Relaxed structures from a DFT study of an adatom of F on free-standing monolayer antimonene (buckled honeycomb)

They can include metastable forms and reference structures, such as a clean host or a free molecule. Learned potentials proposed many of the starting structures, and made any amorphous part.

A slab (FSb72, charge +2, net moment 1 μB), relaxed in r2SCAN+rVV10:
73
Lattice="24.4254 0 0 -12.2127 21.153 0 0 0 18" pbc="T T F"
Sb -2.034 3.912 7.657
Sb -11.876 20.954 7.694
Sb 7.809 20.955 7.69
Sb 2.113 3.568 7.964
Sb 18.247 3.568 7.974
Sb 10.18 17.539 7.997
Sb 0.018 7.168 8.147
Sb -4.095 7.165 8.169
Sb -10.1 17.565 8.237
Sb 6.024 17.565 8.202
Sb -8.047 21.124 8.238
Sb 3.972 21.126 8.224
Sb 6.156 3.522 8.303
Sb 14.206 3.523 8.315
Sb 4.095 7.097 8.255
Sb 16.265 7.095 8.289
Sb 8.117 14.066 8.281
Sb 12.241 14.066 8.305
Sb 22.394 1.175 8.418
Sb 10.182 3.515 8.433
Sb 8.156 7.054 8.364
Sb 12.212 7.054 8.38
Sb -6.106 10.629 8.432
Sb 2.026 10.632 8.394
Sb 6.097 10.587 8.37
Sb 10.182 10.567 8.364
Sb 14.261 10.586 8.407
Sb -2.043 10.652 8.415
Sb 4.031 14.102 8.418
Sb -8.113 14.104 8.462
Sb -0.021 14.134 8.539
Sb -6.068 17.618 8.492
Sb 1.985 17.617 8.464
Sb -4.048 21.142 8.487
Sb -0.031 21.142 8.48
Sb -4.067 14.133 8.559
Sb -2.043 17.634 8.58
Sb -0.012 4.653 9.542
Sb 1.962 1.206 9.589
Sb 18.394 1.196 9.586
Sb 20.38 4.644 9.553
Sb 8.189 18.839 9.587
Sb 12.159 18.848 9.602
Sb 4.012 4.677 9.8
Sb 16.358 4.666 9.821
Sb 10.174 15.325 9.823
Sb -2.027 8.176 9.872
Sb 2.032 8.189 9.903
Sb 18.336 8.184 9.939
Sb 6.141 15.289 9.944
Sb 4.127 18.822 9.933
Sb 6.061 1.201 9.994
Sb 14.298 1.19 9.99
Sb 8.122 4.703 10.017
Sb 12.246 4.699 10.029
Sb 6.096 8.204 9.975
Sb 10.182 8.217 10.017
Sb 14.27 8.199 10.009
Sb 4.086 11.736 10.043
Sb 8.152 11.754 9.984
Sb 12.204 11.753 10.007
Sb 14.209 15.293 9.984
Sb -8.196 18.832 9.963
Sb 10.181 1.191 10.127
Sb -4.068 11.721 10.122
Sb 0.009 11.721 10.1
Sb 16.275 11.736 10.088
Sb 2.066 15.276 10.129
Sb -6.131 15.281 10.164
Sb -2.031 15.271 10.22
Sb -4.092 18.819 10.181
Sb 0.028 18.814 10.167
F 22.396 1.194 10.343

A slab (FSb72, charge +1), relaxed in r2SCAN+rVV10:
73
Lattice="24.4254 0 0 -12.2127 21.153 0 0 0 18" pbc="T T F"
Sb -2.038 3.9 7.656
Sb -11.89 20.969 7.652
Sb 7.816 20.97 7.66
Sb 2.098 3.564 7.916
Sb 18.255 3.563 7.926
Sb 10.176 17.557 7.919
Sb -4.086 7.147 8.126
Sb 0.013 7.147 8.122
Sb -10.103 17.57 8.121
Sb 6.031 17.571 8.128
Sb -8.052 21.12 8.121
Sb 3.982 21.121 8.132
Sb 6.145 3.52 8.181
Sb 14.211 3.519 8.189
Sb 4.083 7.089 8.179
Sb 8.146 7.055 8.234
Sb 12.209 7.055 8.237
Sb 16.271 7.088 8.187
Sb 10.177 10.573 8.234
Sb 8.116 14.075 8.182
Sb 12.238 14.074 8.181
Sb 10.178 3.511 8.275
Sb -6.097 10.612 8.325
Sb -2.036 10.625 8.343
Sb 2.025 10.613 8.322
Sb 6.093 10.587 8.271
Sb 14.262 10.586 8.273
Sb -8.107 14.095 8.323
Sb 4.036 14.096 8.325
Sb -6.065 17.606 8.342
Sb 1.995 17.607 8.348
Sb -4.045 21.129 8.324
Sb -0.024 21.13 8.329
Sb 22.39 1.177 8.42
Sb -4.058 14.111 8.427
Sb -0.013 14.112 8.428
Sb -2.035 17.615 8.429
Sb 1.986 1.199 9.519
Sb 18.37 1.2 9.531
Sb -0.006 4.647 9.521
Sb 20.361 4.648 9.526
Sb 8.187 18.837 9.525
Sb 12.169 18.838 9.52
Sb 4.027 4.677 9.71
Sb 16.326 4.678 9.72
Sb 10.178 15.329 9.712
Sb 6.078 1.198 9.843
Sb -2.035 8.182 9.826
Sb 2.039 8.193 9.841
Sb 18.316 8.194 9.847
Sb 6.138 15.293 9.846
Sb 14.216 15.294 9.842
Sb -8.182 18.828 9.823
Sb 4.111 18.828 9.832
Sb 10.176 1.196 9.948
Sb 14.276 1.198 9.852
Sb 8.126 4.709 9.862
Sb 12.227 4.709 9.866
Sb 6.103 8.212 9.86
Sb 10.176 8.228 9.864
Sb 14.25 8.213 9.865
Sb 4.087 11.744 9.944
Sb 16.267 11.745 9.945
Sb 8.154 11.763 9.861
Sb 12.2 11.764 9.862
Sb -4.078 11.731 10.008
Sb 0.007 11.73 10.007
Sb -6.13 15.285 10.006
Sb 2.058 15.284 10.01
Sb -4.088 18.822 10.008
Sb 0.016 18.821 10.012
Sb -2.036 15.279 10.074
F 22.393 1.177 10.348

A slab (FSb72, charge +1), relaxed in r2SCAN+rVV10:
73
Lattice="24.4254 0 0 -12.2127 21.153 0 0 0 18" pbc="T T F"
Sb 12.212 7.049 6.712
Sb 10.152 3.493 6.822
Sb 14.268 3.496 6.799
Sb 8.109 7.038 6.811
Sb 16.318 7.045 6.794
Sb 10.17 10.609 6.806
Sb 14.263 10.612 6.812
Sb -6.081 10.595 6.909
Sb 6.084 10.587 6.897
Sb -0.005 21.121 6.919
Sb 18.377 3.49 7.021
Sb -4.026 7.034 7.015
Sb 4.029 7.026 7.033
Sb -2.018 10.565 7.023
Sb 2.018 10.561 7.017
Sb -0.003 14.103 7.038
Sb 4.074 14.123 7.017
Sb 8.14 14.149 7.028
Sb 2.052 17.617 7.028
Sb 4.105 21.121 7.02
Sb 6.051 3.485 7.066
Sb -4.075 14.127 7.051
Sb -8.132 14.152 7.06
Sb 12.218 14.169 7.055
Sb -2.06 17.619 7.056
Sb -4.11 21.119 7.07
Sb 0.002 6.973 7.208
Sb 6.172 17.663 7.209
Sb -6.168 17.664 7.262
Sb -1.969 3.47 7.452
Sb 1.977 3.467 7.476
Sb -10.185 17.707 7.494
Sb 10.197 17.706 7.469
Sb -8.215 21.12 7.501
Sb 8.222 21.121 7.451
Sb 12.218 4.721 8.369
Sb 10.197 8.215 8.368
Sb 14.233 8.212 8.363
Sb 10.213 1.212 8.541
Sb 14.224 1.212 8.514
Sb 8.193 4.73 8.494
Sb 16.239 4.726 8.463
Sb 6.152 8.234 8.515
Sb 18.275 8.228 8.507
Sb 8.158 11.706 8.512
Sb 12.213 11.692 8.485
Sb 16.269 11.702 8.53
Sb -4.088 11.733 8.61
Sb 4.093 11.738 8.591
Sb 0.007 18.824 8.618
Sb -2.07 8.254 8.703
Sb 2.069 8.257 8.707
Sb 0.003 11.75 8.656
Sb -6.094 15.226 8.75
Sb 6.096 15.23 8.706
Sb -2.027 15.27 8.681
Sb 2.038 15.272 8.658
Sb 4.03 18.817 8.707
Sb 6.216 1.224 8.807
Sb 18.211 1.222 8.752
Sb 4.165 4.774 8.785
Sb 20.258 4.77 8.751
Sb 10.161 15.157 8.776
Sb 14.259 15.156 8.796
Sb -4.021 18.815 8.756
Sb -0.004 4.789 9.058
Sb -8.067 18.756 9.104
Sb 8.063 18.759 9.055
Sb 24.419 0.002 9.357
Sb 2.461 1.426 9.413
Sb 21.951 1.427 9.38
Sb 12.206 18.306 9.405
F 24.403 0.004 11.288

A slab (FSb72, charge +1, net moment 2 μB), relaxed in r2SCAN+rVV10:
73
Lattice="24.4254 0 0 -12.2127 21.153 0 0 0 18" pbc="T T F"
Sb 8.121 0.002 7.413
Sb 12.218 -0.001 7.412
Sb 10.181 3.529 7.431
Sb -2.034 10.561 7.441
Sb 14.241 10.561 7.434
Sb 18.316 10.561 7.418
Sb -4.083 14.101 7.401
Sb 0 14.094 7.429
Sb 16.265 14.107 7.415
Sb -6.133 17.635 7.411
Sb -2.048 17.626 7.399
Sb 2.042 17.622 7.436
Sb -12.145 21.107 7.39
Sb 4.039 0.009 7.454
Sb 2.018 3.545 7.535
Sb 6.102 3.532 7.464
Sb 14.273 3.523 7.459
Sb -0.004 7.024 7.527
Sb 4.063 7.044 7.509
Sb 12.213 7.044 7.456
Sb 16.291 7.021 7.461
Sb 20.369 7.007 7.464
Sb 8.136 7.052 7.474
Sb 2.035 10.566 7.476
Sb 6.102 10.572 7.491
Sb 10.167 10.571 7.474
Sb 4.074 14.096 7.474
Sb 8.138 14.101 7.508
Sb 12.199 14.092 7.465
Sb 6.121 17.633 7.524
Sb 10.145 17.622 7.534
Sb 14.219 17.639 7.455
Sb 4.109 21.15 7.461
Sb 18.364 3.493 7.611
Sb 20.419 0.018 7.713
Sb 22.4 3.447 7.714
Sb 10.18 1.162 9.043
Sb 16.29 11.745 9.047
Sb -4.075 11.751 9.044
Sb -6.109 15.274 9.036
Sb -2.043 15.275 9.036
Sb -4.076 18.796 9.035
Sb -0.007 18.795 9.039
Sb 1.986 1.149 9.107
Sb 6.112 1.166 9.076
Sb 14.26 1.154 9.066
Sb 4.099 4.685 9.137
Sb 8.164 4.684 9.086
Sb 12.225 4.681 9.076
Sb 16.274 4.698 9.142
Sb -2.051 8.229 9.107
Sb 2.039 8.229 9.135
Sb 6.118 8.217 9.123
Sb 10.191 8.211 9.099
Sb 14.264 8.214 9.079
Sb 18.337 8.214 9.07
Sb 4.069 11.746 9.113
Sb 8.149 11.735 9.123
Sb 12.23 11.731 9.088
Sb -0.006 11.751 9.08
Sb 10.197 15.25 9.137
Sb 2.027 15.273 9.077
Sb 6.099 15.261 9.133
Sb 14.252 15.266 9.078
Sb -8.151 18.801 9.071
Sb 4.053 18.803 9.102
Sb 12.205 18.848 9.106
Sb 18.274 1.141 9.248
Sb 0.044 4.721 9.231
Sb 8.139 18.742 9.23
Sb 20.355 4.744 9.25
Sb 22.245 1.249 9.56
F 20.766 2.104 10.61

A slab (FSb72, net moment 1 μB), relaxed in r2SCAN+rVV10:
73
Lattice="24.4254 0 0 -12.2127 21.153 0 0 0 18" pbc="T T F"
Sb -4.073 14.093 7.345
Sb 0.002 14.093 7.345
Sb 8.134 0.011 7.428
Sb 12.22 0.011 7.428
Sb -2.036 3.593 7.415
Sb -0.002 7.013 7.446
Sb 4.078 7.043 7.449
Sb 8.144 7.048 7.449
Sb 12.209 7.048 7.449
Sb 16.276 7.043 7.449
Sb 20.356 7.013 7.446
Sb -2.036 10.544 7.373
Sb 2.035 10.555 7.381
Sb 6.119 10.579 7.411
Sb 10.177 10.583 7.438
Sb 14.235 10.579 7.411
Sb 18.319 10.556 7.38
Sb 4.086 14.109 7.384
Sb 16.269 14.109 7.384
Sb -6.119 17.641 7.395
Sb -2.035 17.636 7.368
Sb 2.048 17.641 7.396
Sb 4.041 0.013 7.518
Sb 16.314 0.014 7.518
Sb 2.042 3.497 7.543
Sb 6.096 3.526 7.486
Sb 10.177 3.53 7.454
Sb 14.258 3.526 7.486
Sb 18.311 3.497 7.544
Sb 8.161 14.129 7.455
Sb 12.193 14.129 7.455
Sb 6.139 17.666 7.466
Sb 14.215 17.666 7.466
Sb 10.177 17.691 7.636
Sb 20.416 0.049 7.752
Sb 24.364 0.048 7.751
Sb -2.036 8.217 9.042
Sb 2.036 8.232 9.047
Sb 18.317 8.232 9.047
Sb -4.067 11.748 8.979
Sb -0.004 11.747 8.979
Sb 4.063 11.752 9.004
Sb 16.291 11.752 9.004
Sb -6.097 15.266 8.984
Sb -2.036 15.267 8.963
Sb 2.026 15.266 8.984
Sb 6.094 15.283 9.046
Sb 14.26 15.282 9.046
Sb -4.065 18.788 9.012
Sb -0.006 18.788 9.012
Sb 6.123 1.166 9.094
Sb 10.177 1.165 9.054
Sb 14.231 1.166 9.094
Sb -0.04 4.668 9.107
Sb 4.082 4.725 9.117
Sb 8.148 4.705 9.082
Sb 12.206 4.705 9.082
Sb 16.272 4.725 9.117
Sb 20.393 4.669 9.107
Sb 6.11 8.244 9.054
Sb 10.177 8.235 9.064
Sb 14.244 8.244 9.054
Sb 8.137 11.759 9.051
Sb 12.217 11.759 9.051
Sb 10.177 15.255 9.136
Sb -8.131 18.774 9.075
Sb 4.06 18.774 9.075
Sb 2.088 1.194 9.236
Sb 18.266 1.194 9.236
Sb 8.091 18.764 9.263
Sb 12.264 18.763 9.263
Sb 22.391 1.005 9.592
F 10.177 20.454 10.655

A slab (FSb72, net moment 1 μB), relaxed in r2SCAN+rVV10:
73
Lattice="24.4254 0 0 -12.2127 21.153 0 0 0 18" pbc="T T F"
Sb 10.155 3.512 6.92
Sb 14.275 3.514 6.928
Sb 8.119 7.036 6.92
Sb 16.31 7.037 6.937
Sb 12.216 7.051 6.858
Sb -6.102 10.576 6.948
Sb 6.104 10.577 6.93
Sb 10.18 10.604 6.92
Sb 14.25 10.603 6.93
Sb 0.002 21.15 6.931
Sb -2.023 10.545 7.004
Sb 2.021 10.545 6.995
Sb -4.09 14.127 6.998
Sb 0 14.1 6.957
Sb 4.091 14.129 6.987
Sb -2.068 17.63 6.989
Sb 2.07 17.631 6.988
Sb -4.045 7.023 7.094
Sb 4.044 7.022 7.079
Sb -8.151 14.135 7.082
Sb 8.154 14.137 7.071
Sb -4.108 21.144 7.073
Sb 4.11 21.146 7.078
Sb 6.043 3.489 7.168
Sb 18.383 3.491 7.182
Sb 12.215 14.174 7.168
Sb -0.001 6.942 7.266
Sb -6.201 17.681 7.255
Sb 6.203 17.684 7.252
Sb 3.974 0.001 7.598
Sb 20.453 0.002 7.602
Sb -1.989 3.444 7.609
Sb 1.988 3.442 7.602
Sb -10.224 17.709 7.595
Sb 10.227 17.711 7.593
Sb 12.212 4.713 8.496
Sb 10.188 8.22 8.492
Sb 14.235 8.22 8.503
Sb 10.211 1.187 8.575
Sb 14.214 1.187 8.58
Sb 8.186 4.725 8.596
Sb 16.239 4.724 8.611
Sb 6.136 8.249 8.577
Sb 18.291 8.249 8.597
Sb -4.077 11.749 8.582
Sb 4.08 11.749 8.567
Sb 8.136 11.716 8.574
Sb 12.211 11.702 8.6
Sb 16.289 11.716 8.59
Sb 0.003 11.767 8.6
Sb -2.021 15.272 8.596
Sb 2.025 15.27 8.591
Sb 0.001 18.811 8.566
Sb -2.064 8.269 8.729
Sb 2.069 8.269 8.72
Sb -6.084 15.231 8.718
Sb 6.087 15.23 8.708
Sb -4.018 18.808 8.712
Sb 4.02 18.806 8.712
Sb 6.232 1.196 8.863
Sb 18.195 1.194 8.872
Sb 4.154 4.797 8.867
Sb 20.274 4.796 8.881
Sb 10.134 15.159 8.861
Sb 14.291 15.159 8.866
Sb -8.063 18.756 9.144
Sb 8.065 18.755 9.143
Sb 0.001 -0.001 9.174
Sb 0.002 4.791 9.154
Sb 2.493 1.437 9.566
Sb 21.935 1.437 9.571
Sb 12.213 18.273 9.56
F -12.21 21.145 11.142

A slab (FSb72, net moment 1 μB), relaxed in r2SCAN+rVV10:
73
Lattice="24.4254 0 0 -12.2127 21.153 0 0 0 18" pbc="T T F"
Sb 4.04 0.018 7.439
Sb 8.125 0.011 7.393
Sb 12.223 0.01 7.399
Sb 10.185 3.536 7.427
Sb -2.032 10.564 7.407
Sb 2.039 10.568 7.439
Sb 14.243 10.565 7.427
Sb 18.316 10.563 7.399
Sb -4.081 14.107 7.364
Sb 0.005 14.1 7.385
Sb 4.081 14.103 7.438
Sb 16.266 14.112 7.393
Sb -6.132 17.643 7.383
Sb -2.044 17.634 7.365
Sb 2.048 17.631 7.407
Sb 14.218 17.646 7.439
Sb -12.153 21.119 7.39
Sb 16.327 0.01 7.464
Sb 2.016 3.55 7.529
Sb 6.105 3.538 7.453
Sb 14.277 3.531 7.466
Sb -0.004 7.024 7.513
Sb 4.067 7.046 7.49
Sb 12.217 7.049 7.456
Sb 16.294 7.024 7.466
Sb 20.369 7.008 7.465
Sb 8.141 7.057 7.464
Sb 6.109 10.575 7.466
Sb 10.172 10.575 7.464
Sb 8.144 14.108 7.489
Sb 12.202 14.098 7.452
Sb 6.128 17.645 7.512
Sb 10.147 17.634 7.528
Sb 18.369 3.497 7.63
Sb 20.422 0.029 7.731
Sb 22.399 3.452 7.731
Sb 10.172 1.169 9.02
Sb -4.077 11.765 9
Sb -0.011 11.764 9.026
Sb 16.286 11.76 9.019
Sb -6.111 15.285 8.995
Sb -2.046 15.284 8.984
Sb 2.02 15.281 9.026
Sb 14.249 15.278 9.05
Sb -8.155 18.811 9.04
Sb -4.08 18.803 8.995
Sb -0.015 18.802 9
Sb 1.983 1.159 9.088
Sb 6.107 1.175 9.05
Sb 14.249 1.163 9.055
Sb 4.092 4.697 9.114
Sb 8.155 4.696 9.068
Sb 12.216 4.693 9.067
Sb 16.266 4.711 9.141
Sb -2.055 8.247 9.077
Sb 2.033 8.244 9.097
Sb 6.11 8.23 9.094
Sb 10.183 8.224 9.081
Sb 14.257 8.228 9.067
Sb 18.33 8.233 9.054
Sb 8.14 11.748 9.093
Sb 12.224 11.743 9.067
Sb 4.061 11.758 9.065
Sb 6.09 15.271 9.096
Sb 10.191 15.261 9.113
Sb 4.043 18.81 9.077
Sb 12.2 18.858 9.088
Sb 0.04 4.735 9.221
Sb 8.132 18.751 9.22
Sb 18.262 1.151 9.252
Sb 20.347 4.763 9.252
Sb 22.245 1.259 9.566
F 20.772 2.109 10.636

A slab (FSb72, net moment 1 μB), relaxed in r2SCAN+rVV10:
73
Lattice="24.4254 0 0 -12.2127 21.153 0 0 0 18" pbc="T T F"
Sb 4.066 0.008 7.444
Sb 8.151 0 7.402
Sb 10.21 3.524 7.445
Sb -6.084 10.55 7.399
Sb -2.005 10.551 7.41
Sb 2.066 10.555 7.449
Sb 14.267 10.551 7.432
Sb -8.135 14.099 7.389
Sb -4.055 14.094 7.363
Sb 0.031 14.086 7.391
Sb 4.106 14.089 7.45
Sb -6.108 17.632 7.382
Sb -2.019 17.621 7.369
Sb 2.073 17.618 7.417
Sb 14.241 17.634 7.438
Sb -12.127 21.109 7.396
Sb 0.034 21.15 7.412
Sb 2.043 3.538 7.538
Sb 6.132 3.527 7.468
Sb 14.299 3.518 7.481
Sb -4.031 6.996 7.468
Sb 0.023 7.012 7.52
Sb 4.094 7.034 7.505
Sb 8.166 7.044 7.483
Sb 12.241 7.035 7.472
Sb 16.317 7.011 7.474
Sb 6.134 10.562 7.482
Sb 10.196 10.56 7.477
Sb 8.169 14.094 7.499
Sb 12.225 14.083 7.455
Sb 6.151 17.631 7.522
Sb 10.17 17.621 7.532
Sb 4.137 21.149 7.476
Sb 18.39 3.484 7.636
Sb 20.442 0.015 7.736
Sb 22.423 3.441 7.732
Sb 10.196 1.154 9.034
Sb 16.313 11.749 9.019
Sb -4.052 11.753 9
Sb 0.013 11.751 9.033
Sb -6.087 15.273 8.991
Sb -2.023 15.269 8.986
Sb 2.044 15.267 9.035
Sb 14.275 15.266 9.047
Sb -8.132 18.798 9.04
Sb -4.057 18.788 8.998
Sb 0.008 18.786 9.01
Sb 2.009 1.147 9.095
Sb 14.272 1.149 9.069
Sb 6.131 1.16 9.06
Sb 4.117 4.685 9.127
Sb 8.18 4.683 9.086
Sb 12.241 4.681 9.085
Sb -2.031 8.235 9.081
Sb 2.056 8.232 9.109
Sb 6.134 8.218 9.112
Sb 10.209 8.212 9.098
Sb 14.284 8.217 9.077
Sb 18.357 8.221 9.057
Sb 4.085 11.746 9.079
Sb 8.167 11.735 9.107
Sb 12.251 11.732 9.073
Sb 10.218 15.249 9.118
Sb 6.116 15.258 9.108
Sb 4.067 18.796 9.087
Sb 12.225 18.844 9.09
Sb 0.063 4.722 9.226
Sb 16.291 4.7 9.152
Sb 8.157 18.738 9.226
Sb 18.285 1.139 9.261
Sb 20.372 4.75 9.255
Sb 22.268 1.246 9.567
F 20.797 2.099 10.637

A slab (FSb72, charge +1), relaxed in HSE06:
73
Lattice="24.4802 0 0 -12.2401 21.2005 0 0 0 18" pbc="T T F"
Sb -2.044 3.898 7.646
Sb -11.927 21.011 7.65
Sb 7.853 21.019 7.666
Sb 2.093 3.563 7.87
Sb 18.309 3.562 7.877
Sb 10.2 17.606 7.888
Sb -4.089 7.152 8.049
Sb 0.01 7.154 8.048
Sb 6.151 3.521 8.075
Sb 10.201 3.512 8.143
Sb 14.252 3.52 8.078
Sb 4.086 7.098 8.075
Sb 8.162 7.067 8.097
Sb 12.239 7.067 8.094
Sb 16.316 7.097 8.072
Sb 6.103 10.611 8.148
Sb 10.2 10.599 8.099
Sb 14.298 10.611 8.14
Sb 8.136 14.114 8.088
Sb 12.264 14.114 8.082
Sb -10.131 17.614 8.059
Sb 6.052 17.616 8.071
Sb -8.079 21.163 8.052
Sb 4.003 21.164 8.066
Sb -6.105 10.635 8.211
Sb -2.039 10.645 8.247
Sb 2.027 10.635 8.219
Sb -8.123 14.129 8.216
Sb 4.045 14.129 8.229
Sb -4.056 21.17 8.22
Sb -0.021 21.17 8.224
Sb -4.064 14.143 8.328
Sb -0.012 14.143 8.334
Sb -6.081 17.645 8.253
Sb 2.005 17.645 8.264
Sb -2.038 17.651 8.334
Sb 22.447 1.181 8.434
Sb 2.012 1.2 9.475
Sb 18.391 1.205 9.49
Sb 0.006 4.675 9.473
Sb 20.395 4.677 9.48
Sb 8.199 18.857 9.497
Sb 12.208 18.857 9.489
Sb 4.052 4.694 9.613
Sb 16.348 4.698 9.616
Sb 10.203 15.341 9.627
Sb 6.103 1.201 9.735
Sb 14.297 1.203 9.742
Sb 8.152 4.721 9.72
Sb 12.25 4.722 9.719
Sb -2.04 8.207 9.733
Sb 2.051 8.216 9.734
Sb 6.125 8.23 9.722
Sb 10.201 8.243 9.708
Sb 14.277 8.232 9.716
Sb 18.349 8.219 9.73
Sb 8.175 11.778 9.727
Sb 12.229 11.778 9.722
Sb 14.254 15.312 9.739
Sb -8.191 18.864 9.741
Sb 10.2 1.202 9.818
Sb 4.1 11.763 9.822
Sb 16.301 11.765 9.812
Sb 6.149 15.312 9.75
Sb 4.113 18.864 9.754
Sb -4.089 11.756 9.892
Sb 0.008 11.755 9.897
Sb -6.142 15.313 9.896
Sb 2.062 15.312 9.907
Sb -4.094 18.863 9.899
Sb 0.013 18.864 9.905
Sb -2.041 15.31 9.967
F 22.453 1.182 10.354

A slab (FSb72, charge +1), relaxed in HSE06:
73
Lattice="24.4802 0 0 -12.2401 21.2005 0 0 0 18" pbc="T T F"
Sb 12.233 7.064 6.731
Sb 14.292 3.502 6.825
Sb 8.127 7.058 6.831
Sb 16.348 7.061 6.795
Sb 10.181 10.631 6.818
Sb 14.289 10.633 6.798
Sb 10.176 3.502 6.851
Sb -6.097 10.62 6.891
Sb 6.092 10.619 6.929
Sb 18.408 3.499 7.009
Sb -4.038 7.054 6.995
Sb 4.037 7.052 7.028
Sb -2.018 10.598 7.026
Sb 2.021 10.596 7.046
Sb -8.151 14.183 7.015
Sb -4.075 14.163 7.042
Sb 8.141 14.179 7.046
Sb 12.234 14.199 7.016
Sb -0.006 21.167 6.967
Sb 6.07 3.5 7.053
Sb 0.002 14.142 7.085
Sb 4.074 14.161 7.076
Sb -2.055 17.662 7.088
Sb 2.051 17.657 7.094
Sb -4.111 21.173 7.078
Sb 4.104 21.164 7.05
Sb 0.002 7.001 7.19
Sb -6.174 17.709 7.225
Sb 6.168 17.698 7.233
Sb -1.974 3.479 7.416
Sb 1.978 3.476 7.446
Sb -10.213 17.756 7.435
Sb 10.21 17.75 7.438
Sb 8.234 21.169 7.432
Sb -8.236 21.176 7.465
Sb 12.244 4.737 8.385
Sb 10.218 8.238 8.376
Sb 14.266 8.239 8.354
Sb 14.257 1.221 8.54
Sb 8.201 4.741 8.497
Sb 16.28 4.741 8.457
Sb 6.158 8.25 8.519
Sb 18.318 8.251 8.482
Sb 8.177 11.737 8.524
Sb 12.242 11.731 8.457
Sb 16.302 11.739 8.492
Sb 10.225 1.218 8.562
Sb -4.106 11.763 8.587
Sb 4.098 11.761 8.621
Sb 18.263 1.232 8.739
Sb 20.309 4.778 8.712
Sb -2.079 8.27 8.676
Sb 2.068 8.269 8.698
Sb -0.006 11.772 8.674
Sb 10.195 15.203 8.743
Sb 14.287 15.202 8.728
Sb -6.119 15.266 8.701
Sb -2.048 15.304 8.694
Sb 2.036 15.307 8.711
Sb 6.115 15.27 8.734
Sb -4.048 18.858 8.745
Sb -0.003 18.871 8.662
Sb 4.044 18.866 8.741
Sb 6.215 1.23 8.78
Sb 4.166 4.78 8.751
Sb -0.009 4.801 9.014
Sb -8.093 18.798 9.04
Sb 8.09 18.808 9.034
Sb 24.474 0.002 9.343
Sb 22.006 1.433 9.339
Sb 12.239 18.349 9.349
Sb 2.462 1.43 9.374
F 12.216 21.196 11.269

A slab (FSb72, net moment 1 μB), relaxed in HSE06:
73
Lattice="24.4802 0 0 -12.2401 21.2005 0 0 0 18" pbc="T T F"
Sb -2.04 10.578 7.31
Sb 2.042 10.586 7.318
Sb 18.358 10.586 7.318
Sb -4.083 14.131 7.29
Sb 0.003 14.131 7.289
Sb 4.094 14.142 7.329
Sb 16.305 14.142 7.33
Sb -6.135 17.684 7.349
Sb -2.04 17.679 7.318
Sb 2.055 17.684 7.348
Sb 8.151 0.012 7.381
Sb 12.249 0.012 7.38
Sb 6.109 3.532 7.433
Sb 10.2 3.537 7.401
Sb 14.291 3.532 7.433
Sb -2.04 3.644 7.359
Sb -0.001 7.042 7.381
Sb 20.401 7.041 7.381
Sb 4.086 7.057 7.386
Sb 8.162 7.062 7.391
Sb 12.238 7.062 7.391
Sb 16.314 7.056 7.387
Sb 6.131 10.601 7.351
Sb 10.2 10.604 7.379
Sb 14.269 10.601 7.352
Sb 8.178 14.156 7.402
Sb 12.221 14.156 7.403
Sb 6.153 17.704 7.426
Sb 14.246 17.704 7.428
Sb 4.044 0.015 7.481
Sb 16.355 0.015 7.479
Sb 2.042 3.499 7.496
Sb 18.358 3.499 7.496
Sb 10.2 17.72 7.596
Sb 20.464 0.037 7.742
Sb 24.415 0.037 7.743
Sb -4.077 11.778 8.905
Sb -0.003 11.779 8.905
Sb 4.073 11.78 8.931
Sb 16.327 11.78 8.932
Sb -6.112 15.302 8.918
Sb -2.04 15.303 8.897
Sb 2.032 15.302 8.918
Sb 6.137 1.171 9.035
Sb 10.2 1.17 8.991
Sb 14.263 1.171 9.034
Sb -0.033 4.703 9.039
Sb 4.089 4.738 9.047
Sb 8.165 4.716 9.015
Sb 12.235 4.716 9.014
Sb 16.311 4.738 9.046
Sb 20.433 4.703 9.039
Sb -2.04 8.246 8.964
Sb 2.042 8.258 8.969
Sb 6.121 8.26 8.98
Sb 10.2 8.251 8.992
Sb 14.279 8.26 8.98
Sb 18.358 8.258 8.969
Sb 8.154 11.78 8.98
Sb 12.246 11.779 8.98
Sb 6.106 15.311 8.982
Sb 14.293 15.31 8.983
Sb -8.149 18.817 9.022
Sb -4.074 18.832 8.951
Sb -0.006 18.832 8.95
Sb 4.069 18.817 9.02
Sb 10.2 15.278 9.074
Sb 2.095 1.203 9.192
Sb 18.304 1.203 9.191
Sb 8.107 18.786 9.216
Sb 12.291 18.786 9.217
Sb 22.439 0.997 9.572
F 10.199 20.573 10.711
